Relaxed structures: In0.25Ga0.75As0.25Sb0.75/In0.0625Ga0.9375Sb on GaSb(001)

Each layer is strained to the substrate's lattice, and an alloy is one quasirandom cell.

A superlattice of the two layers (As8Ga39In9Sb40), relaxed in r2SCAN:
96
Lattice="8.6394 0 0 0 8.6394 0 0 0 36.7698" pbc="T T T"
Ga 4.237 4.351 0.846
In 4.431 8.634 0.786
Ga 0.081 4.353 0.867
In 8.504 8.632 0.885
Sb 6.449 4.313 2.329
As 2.19 4.418 2.272
Sb 2.191 8.543 2.395
As 6.418 0.009 2.502
In 2.261 2.276 3.839
Ga 2.264 6.364 3.845
Ga 6.375 6.53 3.821
Ga 6.382 2.107 3.864
As 4.343 6.45 5.268
Sb 8.619 6.455 5.258
As 4.414 2.16 5.37
Sb 8.558 2.156 5.365
Ga 4.376 4.333 6.671
Ga 4.351 8.598 6.677
Ga 8.593 4.34 6.815
Ga 8.622 8.592 6.815
Sb 2.191 4.385 8.198
Sb 2.192 8.55 8.229
Sb 6.453 4.326 8.312
Sb 6.462 8.625 8.349
Ga 2.175 6.46 9.826
In 2.159 2.154 9.863
Ga 6.466 2.198 9.873
Ga 6.473 6.439 9.857
Sb 4.325 6.417 11.357
Sb 8.638 6.413 11.379
Sb 4.399 2.236 11.482
Sb 8.549 2.239 11.51
Ga 4.257 4.372 12.994
Ga 0.06 4.373 13.077
In 4.439 8.604 13.065
In 8.492 8.601 13.13
As 2.217 4.419 14.422
Sb 6.419 4.348 14.534
Sb 2.18 8.546 14.647
As 6.425 8.623 14.78
In 2.278 2.314 16.039
Ga 2.29 6.329 16.04
Ga 6.356 2.135 16.069
Ga 6.357 6.507 16.098
Sb 0.016 6.352 17.448
Sb 8.553 2.273 17.52
As 4.314 6.444 17.539
As 4.407 2.181 17.605
Ga 4.365 4.329 18.95
Ga 4.32 8.625 18.912
In 0.028 8.612 19.044
Ga 8.601 4.336 19.111
Sb 2.199 4.316 20.523
Sb 2.293 0.003 20.615
Sb 6.444 4.34 20.6
Sb 6.373 8.62 20.595
Ga 2.201 2.184 22.103
Ga 6.444 2.16 22.102
Ga 2.203 6.456 22.097
Ga 6.441 6.481 22.137
Sb 0.003 2.157 23.603
Sb 0.011 6.483 23.61
Sb 4.322 2.169 23.67
Sb 4.312 6.471 23.682
Ga 0.005 0.002 25.156
Ga 4.316 0.003 25.188
Ga 0.002 4.32 25.155
Ga 4.321 4.318 25.185
Sb 2.155 0.003 26.709
Sb 6.486 0.001 26.706
Sb 2.169 4.32 26.698
Sb 6.473 4.322 26.693
Ga 2.176 2.166 28.232
Ga 6.463 2.172 28.23
Ga 2.176 6.477 28.235
Ga 6.463 6.472 28.233
Sb 0.001 2.23 29.716
Sb 0 6.416 29.724
Sb 4.318 2.147 29.799
Sb 4.32 6.496 29.806
Ga 0.013 4.319 31.302
Ga 4.305 4.318 31.317
Ga 4.327 0.006 31.384
In 8.621 0.007 31.377
Sb 6.486 4.31 32.811
Sb 2.15 4.322 32.868
Sb 2.236 0.006 32.992
Sb 6.393 0.016 33.037
Ga 6.472 6.393 34.421
Ga 2.162 2.197 34.465
Ga 6.471 2.256 34.475
Ga 2.164 6.452 34.46
Sb 0.003 2.257 36.013
Sb 4.309 2.289 35.991
Sb 4.337 6.371 35.952
Sb 8.618 6.405 35.971
